Relaxed surfaces of MnFeB2 (I41md)

Miller indices refer to the conventional cell with roughly a = 3.0 Å, c = 15.3 Å. A slab's termination, or an adsorbate's site, needn't be the most stable one. Unless it was free, the lattice is the bulk crystal's, which may come from another functional.

A (112) slab (24 B, 12 Fe and 12 Mn atoms, net moment 52.5 μB), relaxed in r2SCAN with the first 16 atoms held:
48
Lattice="4.1538 0 0 0 7.9099 0 0 0 25.037" pbc="T T F"
B 3.115 3.355 11.148
B 0 7.31 11.148
Fe 1.038 3.943 11.308
Fe 2.077 7.898 11.308
Mn 0 1.507 11.721
Mn 3.115 5.462 11.721
B 2.077 2.107 11.885
B 1.038 6.062 11.885
B 1.038 2.809 13.152
B 2.077 6.764 13.152
Fe 3.115 3.398 13.312
Fe 0 7.353 13.312
Mn 2.077 0.961 13.725
Mn 1.038 4.916 13.725
B 0 1.562 13.889
B 3.115 5.517 13.889
B 4.128 0.562 7.18
B 3.141 4.517 7.18
Fe 2.096 1.085 7.367
Fe 1.02 5.04 7.367
Mn 4.141 2.616 7.715
B 2.089 3.219 7.69
Mn 3.128 6.571 7.715
B 1.027 7.174 7.69
B 1.065 3.879 9.12
B 2.051 7.834 9.12
Fe 4.148 0.537 9.336
Fe 3.121 4.492 9.336
Mn 2.085 2.052 9.709
Mn 1.031 6.007 9.709
B 0.008 2.658 9.873
B 3.108 6.613 9.873
B 3.108 2.263 15.158
B 0.007 6.218 15.158
Fe 1.035 2.85 15.298
Fe 2.08 6.805 15.298
Mn 4.145 0.416 15.73
Mn 3.124 4.371 15.73
B 2.05 1.041 15.932
B 1.066 4.996 15.932
B 1.03 1.691 17.337
Fe 3.126 2.286 17.271
B 2.086 5.646 17.337
Fe 4.144 6.241 17.271
Mn 1.025 3.812 17.776
Mn 2.09 7.767 17.776
B 4.123 0.414 17.866
B 3.146 4.369 17.866

A (110) slab (20 B, 10 Fe and 10 Mn atoms, net moment 43.8 μB), relaxed in r2SCAN:
40
Lattice="4.1538 0 0 -2.0769 7.6324 0 0 0 23.6261" pbc="T T F"
Mn -1.025 6.498 7.145
B -1.025 4.391 7.16
B 1.01 7.067 7.166
Fe 1.013 4.965 7.252
B -0.011 0.537 8.01
B 2.083 3.282 8.002
Fe 2.087 1.073 8.218
Mn -0.014 2.705 8.151
B 1.065 4.307 9.205
B -1.063 7.153 9.202
Fe -1.028 4.941 9.273
Mn 1.03 6.512 9.259
Fe -0.002 1.109 10.248
Mn 2.09 2.692 10.227
B 0.015 3.313 10.247
B 2.067 0.508 10.264
B -1.029 4.332 11.3
Fe 1.044 4.928 11.306
Mn -1.036 6.515 11.313
B 1.038 7.127 11.308
B 0.01 0.516 12.326
Fe 2.082 1.112 12.32
Mn 0.003 2.698 12.313
B 2.076 3.311 12.319
B 1.028 4.324 13.362
Fe -1.04 4.925 13.379
Mn 1.052 6.509 13.399
B -1.023 7.129 13.379
B 2.103 0.491 14.421
Fe 0.011 1.125 14.353
Mn 2.068 2.696 14.367
B -0.024 3.337 14.424
Fe 1.049 4.889 15.408
Mn -1.052 6.521 15.476
B -1.05 4.353 15.616
B 1.044 7.098 15.624
Fe 2.051 1.149 16.374
B 0.013 0.575 16.466
Mn 0.014 2.682 16.481
B 2.048 3.251 16.46

A (001) slab (8 B, 4 Fe and 4 Mn atoms, net moment 17.8 μB), relaxed in r2SCAN with the first 8 atoms held:
16
Lattice="2.9372 0 0 0 2.9372 0 0 0 27.9709" pbc="T T F"
Mn 1.469 1.469 10.956
B 0 0 11.579
B 1.469 0 12.589
Fe 0 1.469 13.199
Mn 1.469 0 14.772
B 0 1.469 15.395
B 0 0 16.405
Fe 1.469 1.469 17.015
Mn 0 1.469 7.092
B 1.469 0 7.758
B 1.469 1.469 8.765
Fe 0 0 9.383
Mn 0 0 18.607
B 1.469 1.469 19.218
B 0 1.469 20.341
Fe 1.469 0 20.678

A (114) slab (24 B, 12 Fe and 12 Mn atoms, net moment 53.8 μB), relaxed in r2SCAN with the first 18 atoms held:
48
Lattice="4.1538 0 0 2.0769 8.6895 0 0 0 24.7427" pbc="T T F"
B 4.154 1.918 10.306
B 2.077 7.15 10.788
Mn 5.192 5.22 10.92
Fe 4.154 7.686 11.08
B 3.115 5.767 11.218
B 3.115 2.309 11.701
Mn 4.154 0.379 11.832
Fe 1.038 2.845 11.992
B 2.077 0.926 12.13
B 4.154 6.157 12.613
Mn 3.115 4.227 12.744
Fe 2.077 6.693 12.904
B 5.192 4.774 13.042
B 1.038 1.316 13.525
Mn 4.154 8.075 13.657
Fe 3.115 1.852 13.816
B 2.077 8.622 13.954
B 2.077 5.165 14.437
B 4.131 0.525 7.211
Mn 5.197 7.229 7.244
Fe 2.099 0.983 7.538
B 3.085 7.895 7.547
B 3.143 4.32 8.103
Mn 4.126 2.386 8.201
B 2.073 2.964 8.287
Fe 5.176 4.788 8.429
Mn 3.101 6.21 8.977
B 4.129 8.142 8.972
Fe 6.22 8.683 9.327
B 5.174 6.743 9.369
B 1.051 3.302 9.847
Mn 2.077 1.388 10.001
Fe 3.119 3.823 10.21
Mn 1.048 3.241 14.557
Fe 4.153 5.687 14.704
B 3.141 3.79 14.89
B 3.106 0.325 15.379
Mn 2.07 7.064 15.43
Fe 1.034 0.863 15.721
B 4.126 7.611 15.781
Mn 3.114 2.252 16.418
B 4.16 4.116 16.401
Fe 2.068 4.682 16.471
B 1.082 2.785 16.65
B 3.096 7.889 17.203
Mn 4.18 6.036 17.321
Fe 5.213 8.416 17.429
B 2.075 6.541 17.518
